Relaxed structures: AlAs/In0.25Al0.75As on GaAs(110)

Each layer is strained to the substrate's lattice, and an alloy is one quasirandom cell.

A superlattice of the two layers (Al56As64In8), relaxed in r2SCAN:
128
Lattice="7.9917 0 0 0 11.302 0 0 0 32.5868" pbc="T T T"
Al 0 0.02 0.989
Al 3.996 0.021 0.966
As 1.999 4.239 0.982
As 5.993 4.25 1
Al 0.002 5.661 0.972
Al 3.994 5.661 0.978
As 1.998 9.91 1.004
As 5.994 9.908 0.969
As 3.997 1.424 2.982
As 7.991 1.428 2.993
Al 1.999 2.841 2.993
Al 5.993 2.842 3.001
As 0.001 7.074 2.98
As 3.995 7.075 2.984
Al 1.999 8.492 2.998
Al 5.993 8.492 2.977
Al -0.001 0.014 4.993
Al 3.997 0.014 4.992
As 1.999 4.253 4.996
As 5.993 4.254 5
Al 0 5.669 4.993
Al 3.996 5.669 4.993
As 1.998 9.902 5
As 5.994 9.898 4.99
As 0 1.427 6.994
As 3.997 1.423 7.003
Al 1.999 2.842 7.001
Al 5.993 2.842 7.001
As 0 7.075 7.004
As 3.996 7.076 6.999
Al 1.999 8.491 7.002
Al 5.994 8.492 7.002
Al -0.001 0.013 8.993
Al 3.997 0.014 9.013
As 1.999 4.251 9.008
As 5.993 4.252 9.004
Al 0 5.669 9.015
Al 3.997 5.67 9.007
As 1.998 9.903 9.002
As 5.995 9.899 9.013
As 0 1.419 10.994
As 3.997 1.417 11.028
Al 1.999 2.834 11.008
Al 5.994 2.835 11.001
As 0.001 7.078 11.027
As 3.996 7.088 11.009
Al 1.997 8.499 11.009
Al 5.996 8.499 11.03
Al 0.001 0.019 13.003
Al 3.997 0.019 13.05
As 2.005 4.248 13.007
As 5.988 4.258 12.989
Al 0.002 5.66 13.033
Al 3.995 5.661 12.999
As 1.999 9.905 13.016
As 5.995 9.903 13.052
As 7.99 1.505 14.939
Al 2.02 2.862 15.026
Al 5.978 2.862 14.994
As 3.997 7.04 15.017
As 0 7.07 15.047
Al 2.013 8.453 14.988
Al 5.98 8.456 15.039
As 4.005 1.417 15.078
As 1.998 4.306 17.005
As 5.995 4.277 16.979
As 2.092 9.83 16.975
In 7.965 11.284 17.05
Al 4.01 5.679 17.063
Al 7.978 5.683 17.074
As 5.895 9.736 17.117
Al 4.017 11.27 17.075
As 3.995 1.204 19.177
In 2.022 2.866 19.182
In 5.97 2.865 19.176
As 4.088 6.924 19.184
As 7.899 6.948 19.183
Al 5.98 8.439 19.205
In 2.009 8.466 19.187
As 0.001 1.293 19.273
As 2.007 4.316 21.342
As 5.982 4.296 21.349
Al 4.006 5.68 21.284
Al 7.979 5.677 21.288
As 5.991 9.832 21.26
Al 4.014 11.276 21.288
Al 7.971 11.273 21.295
As 1.998 9.92 21.355
As 7.983 1.49 23.21
As 4.009 1.403 23.305
Al 2.018 2.847 23.293
Al 5.977 2.846 23.294
As 3.996 7.056 23.299
As 7.99 7.078 23.307
Al 2.009 8.453 23.295
Al 5.981 8.456 23.297
As 1.997 4.292 25.273
As 5.994 4.27 25.269
Al 4.007 5.669 25.33
Al 7.98 5.673 25.325
As 2.09 9.836 25.273
Al 4.016 11.275 25.322
In 7.966 11.296 25.342
As 5.897 9.747 25.367
As 3.995 1.212 27.423
As 7.899 6.943 27.43
Al 5.978 8.433 27.446
In 2.024 2.874 27.463
In 5.968 2.874 27.473
As 4.089 6.911 27.454
In 2.011 8.458 27.472
As 0.001 1.305 27.569
Al 7.977 5.687 29.541
As 5.992 9.828 29.493
Al 4.016 11.274 29.524
As 2.002 4.323 29.626
Al 4.009 5.688 29.571
As 1.999 9.921 29.632
Al 7.97 11.271 29.581
As 5.988 4.295 29.655
As 4.002 1.414 31.522
As 7.985 1.415 31.562
Al 1.998 2.829 31.561
Al 5.994 2.829 31.595
As 0 7.085 31.557
As 3.996 7.094 31.573
Al 1.997 8.491 31.6
Al 5.995 8.492 31.552
